Relaxed crystal structures

SnSb2Te (R3m), relaxed in r2SCAN+rVV10:
{"group": "R3m", "cell": {"a": 4.343, "c": 23.305}, "sites": [["Sb", "3a", 0, 0, 0], ["Sb", "3a", 0, 0, 0.7313], ["Sn", "3a", 0, 0, 0.4907], ["Te", "3a", 0, 0, 0.2251]]}

GeSbAsTe (R3m), relaxed in r2SCAN+rVV10:
{"group": "R3m", "cell": {"a": 4.056, "c": 22.739}, "sites": [["Sb", "3a", 0, 0, 0], ["As", "3a", 0, 0, 0.7283], ["Ge", "3a", 0, 0, 0.4796], ["Te", "3a", 0, 0, 0.2108]]}

PbBiSbTe (R3m), relaxed in r2SCAN:
{"group": "R3m", "cell": {"a": 4.491, "c": 24.018}, "sites": [["Bi", "3a", 0, 0, 0], ["Sb", "3a", 0, 0, 0.731], ["Pb", "3a", 0, 0, 0.4954], ["Te", "3a", 0, 0, 0.2308]]}

SnBiSbTe (R3m), relaxed in r2SCAN+rVV10:
{"group": "R3m", "cell": {"a": 4.412, "c": 23.206}, "sites": [["Bi", "3a", 0, 0, 0], ["Sb", "3a", 0, 0, 0.735], ["Sn", "3a", 0, 0, 0.4912], ["Te", "3a", 0, 0, 0.2259]]}

SnBiAsTe (R3m), relaxed in r2SCAN:
{"group": "R3m", "cell": {"a": 4.291, "c": 22.979}, "sites": [["Bi", "3a", 0, 0, 0], ["As", "3a", 0, 0, 0.7285], ["Sn", "3a", 0, 0, 0.4813], ["Te", "3a", 0, 0, 0.2205]]}

GaGeAsTe (R3m), relaxed in r2SCAN+rVV10:
{"group": "R3m", "cell": {"a": 3.906, "c": 24.393}, "sites": [["Ga", "3a", 0, 0, 0], ["Ge", "3a", 0, 0, 0.0998], ["As", "3a", 0, 0, 0.8109], ["Te", "3a", 0, 0, 0.6124]]}

SnGeTe2 (R3m), relaxed in r2SCAN+rVV10:
{"group": "R3m", "cell": {"a": 8.636, "c": 21.983}, "sites": [["Ge", "3a", 0, 0, 0], ["Ge", "9b", 0.4987, 0.5013, 0.4977], ["Sn", "3a", 0, 0, 0.4946], ["Sn", "9b", 0.5005, 0.4995, -0.0043], ["Te", "3a", 0, 0, 0.2288], ["Te", "3a", 0, 0, 0.7394], ["Te", "9b", 0.5067, 0.4933, 0.232], ["Te", "9b", 0.4932, 0.5068, 0.7357]]}

SnGeTe2 (P21/m), relaxed in r2SCAN+rVV10:
{"group": "P2_1/m", "cell": {"a": 12.011, "b": 4.268, "c": 4.739, "beta": 90.88}, "sites": [["Sn", "2e", 0.1204, 0.25, 0.0835], ["Ge", "2e", 0.6249, 0.25, 0.3881], ["Te", "2e", 0.851, 0.25, 0.4899], ["Te", "2e", 0.3621, 0.25, -0.0047]]}

SnGeTe2 (R3m), relaxed in r2SCAN+rVV10:
{"group": "R3m", "cell": {"a": 4.155, "c": 24.934}, "sites": [["Ge", "3a", 0, 0, 0], ["Sn", "3a", 0, 0, 0.7463], ["Te", "3a", 0, 0, 0.4789], ["Te", "3a", 0, 0, 0.2772]]}
